Relaxed structures from a DFT study of interstitial Al in Al4Ca (I4/mmm)

They can include metastable forms and reference structures, such as a clean host or a free molecule. Learned potentials proposed many of the starting structures, and made any amorphous part.

A periodic cell (100 Al and 25 Ca atoms), relaxed in r2SCAN:
125
Lattice="0 0 -11.1918 10.8328 -10.8328 -5.5959 -10.8328 -10.8328 5.5959" pbc="T T T"
Al 8.666 -8.666 -15.516
Al 6.5 -12.999 -13.99
Al 8.666 -10.833 -13.99
Al 6.5 -8.666 -13.99
Al 6.5 -10.833 -12.463
Al 6.5 -6.5 -12.463
Ca 4.333 -12.999 -11.192
Ca 4.333 -8.666 -11.192
Ca 8.666 -8.666 -11.192
Ca 4.333 -4.333 -11.192
Al -2.167 -15.166 -9.92
Al 2.167 -15.166 -9.92
Al -2.167 -10.833 -9.92
Al 2.167 -10.833 -9.92
Al 6.5 -10.833 -9.92
Al -2.167 -6.5 -9.92
Al 2.167 -6.5 -9.92
Al 6.5 -6.5 -9.92
Al -2.167 -2.167 -9.92
Al 2.167 -2.167 -9.92
Al 0 -19.499 -8.394
Al -2.167 -17.332 -8.394
Al 2.167 -17.332 -8.394
Al -4.333 -15.166 -8.394
Al 0 -15.166 -8.394
Al 4.333 -15.166 -8.394
Al -2.167 -12.999 -8.394
Al 2.167 -12.999 -8.394
Al 6.5 -12.999 -8.394
Al -4.333 -10.833 -8.394
Al 0 -10.833 -8.394
Al 4.333 -10.833 -8.394
Al 8.666 -10.833 -8.394
Al -2.167 -8.666 -8.394
Al 2.167 -8.666 -8.394
Al 6.5 -8.666 -8.394
Al -4.333 -6.5 -8.394
Al 0 -6.5 -8.394
Al 4.333 -6.5 -8.394
Al -2.167 -4.333 -8.394
Al 2.167 -4.333 -8.394
Al 0 -2.167 -8.394
Al 0 -17.332 -6.867
Al -4.333 -12.999 -6.867
Al 0 -12.999 -6.867
Al 4.333 -12.999 -6.867
Al -4.333 -8.666 -6.867
Al 0 -8.666 -6.867
Al 4.333 -8.666 -6.867
Al 8.666 -8.666 -6.867
Al -4.333 -4.333 -6.867
Al 0 -4.333 -6.867
Al 4.333 -4.333 -6.867
Al 0 0 -6.867
Ca -2.167 -15.166 -5.596
Ca 2.167 -15.166 -5.596
Ca -6.5 -10.833 -5.596
Ca -2.167 -10.833 -5.596
Ca 2.167 -10.833 -5.596
Ca 6.5 -10.833 -5.596
Ca -6.5 -6.5 -5.596
Ca -2.167 -6.5 -5.596
Ca 2.167 -6.5 -5.596
Ca 6.5 -6.5 -5.596
Ca -2.167 -2.167 -5.596
Ca 2.167 -2.167 -5.596
Al 0 -17.332 -4.324
Al -4.333 -12.999 -4.325
Al 0 -12.999 -4.324
Al 4.333 -12.999 -4.325
Al -8.666 -8.666 -4.325
Al -4.333 -8.666 -4.324
Al 0 -8.666 -4.324
Al 4.333 -8.666 -4.324
Al -4.333 -4.333 -4.324
Al 0 -4.333 -4.324
Al 4.333 -4.333 -4.324
Al 0 0 -4.324
Al 0 -19.499 -2.798
Al -2.167 -17.332 -2.798
Al 2.167 -17.332 -2.798
Al -4.333 -15.166 -2.798
Al 0 -15.166 -2.798
Al 4.333 -15.166 -2.798
Al -6.5 -12.999 -2.798
Al -2.167 -12.999 -2.798
Al 2.167 -12.999 -2.798
Al -8.666 -10.833 -2.798
Al -4.333 -10.833 -2.798
Al 0 -10.833 -2.798
Al 4.333 -10.833 -2.798
Al -6.5 -8.666 -2.798
Al -2.167 -8.666 -2.798
Al 2.167 -8.666 -2.798
Al -4.333 -6.5 -2.798
Al 0 -6.5 -2.798
Al 4.333 -6.5 -2.798
Al -2.167 -4.333 -2.798
Al 2.167 -4.333 -2.798
Al 0 -2.167 -2.798
Al -2.167 -15.166 -1.271
Al 2.167 -15.166 -1.271
Al -6.5 -10.833 -1.271
Al -2.167 -10.833 -1.271
Al 2.167 -10.833 -1.271
Al -6.5 -6.5 -1.271
Al -2.167 -6.5 -1.271
Al 2.167 -6.5 -1.271
Al -2.167 -2.167 -1.271
Al 2.167 -2.167 -1.271
Ca 0 -17.332 0
Ca -4.333 -12.999 0
Ca 0 -12.999 0
Ca -8.666 -8.666 0
Ca -4.333 -8.666 0
Ca 0 -8.666 0
Ca -4.333 -4.333 0
Ca 0 -4.333 0
Ca 0 0 0
Al -6.5 -10.833 1.271
Al -6.5 -6.5 1.271
Al -6.5 -12.999 2.798
Al -8.666 -10.833 2.798
Al -6.5 -8.666 2.798
Al -8.666 -8.666 4.324

A periodic cell (101 Al and 25 Ca atoms), relaxed in r2SCAN:
126
Lattice="0 0 -11.1918 10.8328 -10.8328 -5.5959 -10.8328 -10.8328 5.5959" pbc="T T T"
Al 8.665 -8.818 -15.547
Al 6.511 -12.994 -13.997
Al 8.666 -10.893 -13.964
Al 6.514 -8.602 -13.955
Al 6.492 -10.809 -12.474
Ca 4.368 -12.969 -11.199
Ca 8.665 -12.991 -11.202
Ca 8.666 -8.68 -11.164
Ca 0.029 -8.63 -11.199
Ca 4.353 -8.645 -11.208
Ca 4.319 -4.333 -11.164
Ca 0.029 -0.036 -11.199
Al -2.169 -15.166 -9.966
Al 2.316 -15.166 -9.951
Al -2.168 -10.681 -9.951
Al 2.151 -19.484 -9.902
Al 2.151 -10.847 -9.902
Al 6.491 -10.845 -9.934
Al -2.168 -6.481 -9.938
Al 2.154 -6.507 -9.934
Al 6.482 -6.517 -9.864
Al -2.167 -2.184 -9.938
Al 2.154 -2.159 -9.934
Al -2.166 -17.526 -8.556
Al -4.528 -15.165 -8.556
Al 0.19 -15.165 -8.555
Al -2.166 -12.807 -8.555
Al -0.017 -19.435 -8.359
Al 2.102 -17.317 -8.358
Al 4.392 -15.166 -8.368
Al 2.102 -13.014 -8.358
Al 6.495 -13.011 -8.401
Al -4.319 -10.897 -8.359
Al -0.016 -10.896 -8.359
Al 8.665 -10.883 -8.436
Al 4.33 -10.829 -8.4
Al 2.17 -8.668 -8.401
Al 6.482 -8.707 -8.379
Al -2.167 -8.606 -8.368
Al -4.322 -6.504 -8.401
Al -0.013 -6.504 -8.401
Al 4.292 -6.517 -8.379
Al -2.167 -4.333 -8.41
Al 2.116 -4.333 -8.436
Al -0.013 -2.161 -8.402
Al -2.171 -15.167 -7.354
Al 0.007 -21.642 -6.878
Al 4.309 -17.339 -6.878
Al 4.309 -12.992 -6.878
Al 8.666 -8.786 -6.863
Al -4.34 -8.689 -6.878
Al 0.007 -8.689 -6.878
Al 4.32 -8.679 -6.851
Al -4.319 -4.333 -6.879
Al -0.015 -4.333 -6.879
Al 4.213 -4.333 -6.863
Al -4.192 -17.191 -6.847
Al -0.141 -17.192 -6.846
Al -4.192 -13.14 -6.847
Al -0.141 -13.139 -6.846
Ca 2.145 -19.478 -5.613
Ca 2.179 -15.166 -5.568
Ca 6.491 -15.166 -5.606
Ca -6.479 -10.853 -5.613
Ca 2.145 -10.853 -5.613
Ca 6.469 -10.869 -5.603
Ca -2.167 -10.819 -5.568
Ca -6.464 -6.529 -5.603
Ca -2.167 -6.507 -5.606
Ca 2.129 -6.529 -5.603
Ca 6.479 -6.519 -5.631
Ca 2.13 -2.136 -5.603
Ca -2.166 -15.165 -4.602
Al 4.18 -4.333 -4.356
Al 0.016 -17.35 -4.267
Al -4.351 -12.982 -4.268
Al 0.016 -12.981 -4.267
Al 4.344 -12.992 -4.338
Al -4.342 -8.654 -4.338
Al 0.006 -8.654 -4.338
Al 4.346 -8.652 -4.307
Al -4.316 -4.333 -4.342
Al -0.019 -4.333 -4.342
Al 0.006 -0.012 -4.338
Al 0.017 -19.54 -2.783
Al 2.206 -17.349 -2.782
Al 4.383 -15.166 -2.839
Al -6.541 -12.982 -2.783
Al 2.206 -12.982 -2.782
Al -8.663 -10.83 -2.805
Al -4.351 -10.792 -2.783
Al 0.017 -10.791 -2.782
Al 4.329 -10.831 -2.805
Al -6.503 -8.669 -2.805
Al 2.167 -8.67 -2.805
Al -2.168 -8.616 -2.84
Al -4.338 -6.487 -2.805
Al 0.005 -6.487 -2.805
Al 4.397 -6.484 -2.763
Al -2.168 -4.333 -2.814
Al 2.105 -4.333 -2.772
Al 0.005 -2.178 -2.805
Al -2.168 -17.493 -2.707
Al -4.495 -15.166 -2.707
Al 0.161 -15.166 -2.707
Al -2.168 -12.838 -2.707
Al -2.167 -15.166 -1.346
Al 2.286 -15.166 -1.266
Al -6.513 -10.82 -1.255
Al 2.179 -10.82 -1.255
Al -2.167 -10.713 -1.267
Al -2.167 -6.485 -1.283
Al 2.19 -6.507 -1.282
Al -2.167 -2.181 -1.283
Ca 0.018 -17.352 -0.035
Ca -4.354 -12.979 -0.035
Ca 0.018 -12.98 -0.034
Ca -4.364 -8.63 -0.007
Ca 0.007 -4.333 -0.011
Al -6.487 -10.847 1.289
Al -6.489 -6.507 1.258
Al -6.436 -13.014 2.833
Al -8.665 -10.829 2.791
Al -6.503 -8.668 2.791
Al -8.643 -12.992 4.314
Al -8.654 -8.678 4.341

A periodic cell (101 Al and 25 Ca atoms), relaxed in r2SCAN:
126
Lattice="0 0 -11.1918 10.8328 -10.8328 -5.5959 -10.8328 -10.8328 5.5959" pbc="T T T"
Al 8.666 -8.697 -15.52
Al 6.502 -12.999 -13.993
Al 8.665 -10.852 -13.982
Al 6.484 -8.721 -14.027
Al 6.493 -15.151 -12.46
Al 6.493 -10.848 -12.46
Al 6.44 -6.597 -12.478
Ca 0.016 -17.368 -11.192
Ca 4.297 -17.298 -11.192
Ca 4.326 -12.999 -11.192
Ca 4.299 -8.7 -11.192
Ca 8.666 -8.723 -11.192
Ca 0.016 -8.63 -11.193
Ca 0.01 -4.321 -11.192
Ca 0.01 -0.012 -11.191
Al -2.167 -15.194 -9.904
Al 2.146 -15.164 -9.923
Al 6.494 -15.151 -9.923
Al -2.166 -10.803 -9.906
Al 2.147 -10.832 -9.924
Al 6.494 -10.847 -9.924
Al 6.439 -6.598 -9.904
Al -2.166 -6.468 -9.926
Al 2.194 -6.465 -9.928
Al -2.166 -2.166 -9.923
Al 2.166 -2.166 -9.923
Al 0.015 -19.555 -8.431
Al -2.166 -17.396 -8.384
Al 2.181 -17.352 -8.431
Al -4.337 -15.217 -8.367
Al 0.003 -15.219 -8.367
Al 4.325 -15.151 -8.409
Al -2.167 -12.998 -8.369
Al 2.213 -12.998 -8.424
Al 6.501 -12.999 -8.391
Al 8.666 -10.853 -8.402
Al -4.337 -10.781 -8.369
Al 0.003 -10.783 -8.368
Al 4.325 -10.849 -8.409
Al 6.484 -8.722 -8.356
Al -2.167 -8.602 -8.386
Al 2.181 -8.646 -8.431
Al 4.317 -6.521 -8.356
Al -4.348 -6.444 -8.432
Al 0.015 -6.446 -8.431
Al -2.168 -4.314 -8.386
Al 2.174 -4.317 -8.379
Al -0.001 -2.168 -8.397
Al 0.06 -17.432 -6.882
Al 4.306 -17.3 -6.86
Al -4.4 -12.998 -6.882
Al 0.066 -13.002 -6.881
Al 4.334 -13 -6.865
Al 4.305 -8.701 -6.86
Al 8.665 -8.698 -6.862
Al -4.395 -8.568 -6.884
Al 0.06 -8.57 -6.883
Al 0.004 -4.32 -6.864
Al 0.004 -0.016 -6.865
Ca -2.166 -15.77 -5.592
Ca -6.487 -15.166 -5.596
Ca 2.154 -15.167 -5.596
Ca 6.49 -15.154 -5.596
Al -2.167 -12.996 -5.599
Ca -6.488 -10.833 -5.596
Ca 2.153 -10.835 -5.596
Ca 6.489 -10.845 -5.596
Ca -2.169 -10.224 -5.596
Ca 2.2 -6.466 -5.596
Ca 6.482 -6.536 -5.596
Ca -2.167 -6.443 -5.596
Ca -2.167 -2.167 -5.596
Al 0.061 -17.432 -4.308
Al 4.306 -17.3 -4.332
Al -4.4 -13.001 -4.315
Al 0.066 -13.004 -4.313
Al 4.335 -13 -4.327
Al -8.64 -8.699 -4.331
Al 4.306 -8.7 -4.331
Al -4.395 -8.567 -4.309
Al 0.06 -8.569 -4.308
Al 0.005 -4.319 -4.328
Al 0.005 -0.016 -4.328
Al 0.014 -19.556 -2.76
Al -2.166 -17.398 -2.806
Al 2.182 -17.351 -2.761
Al -4.338 -15.217 -2.825
Al 0.002 -15.219 -2.825
Al 4.324 -15.151 -2.783
Al -6.545 -13.001 -2.769
Al -2.166 -13.002 -2.828
Al 2.213 -12.999 -2.769
Al -8.659 -10.848 -2.783
Al -4.338 -10.783 -2.827
Al 0.003 -10.785 -2.827
Al 4.324 -10.849 -2.783
Al -6.516 -8.648 -2.761
Al -2.167 -8.602 -2.807
Al 2.182 -8.647 -2.761
Al 4.318 -6.52 -2.834
Al -4.348 -6.444 -2.761
Al 0.015 -6.445 -2.761
Al -2.167 -4.314 -2.806
Al 2.174 -4.317 -2.813
Al -0.003 -2.168 -2.795
Al -6.481 -15.166 -1.268
Al -2.168 -15.195 -1.289
Al 2.145 -15.164 -1.268
Al -6.48 -10.835 -1.269
Al -2.168 -10.806 -1.291
Al 2.145 -10.834 -1.269
Al -2.167 -6.468 -1.267
Al 2.193 -6.466 -1.265
Al -2.167 -2.167 -1.268
Al 2.164 -2.166 -1.269
Ca -8.66 -13.001 0
Ca -4.305 -13 -0.001
Ca -0.03 -12.999 0
Ca -8.632 -8.702 0
Ca -4.35 -8.631 -0.001
Al -6.48 -15.166 1.269
Al -6.481 -10.834 1.268
Al -6.548 -13 2.768
Al -8.659 -10.848 2.783
Al -6.516 -8.647 2.761
Al -8.64 -8.699 4.331
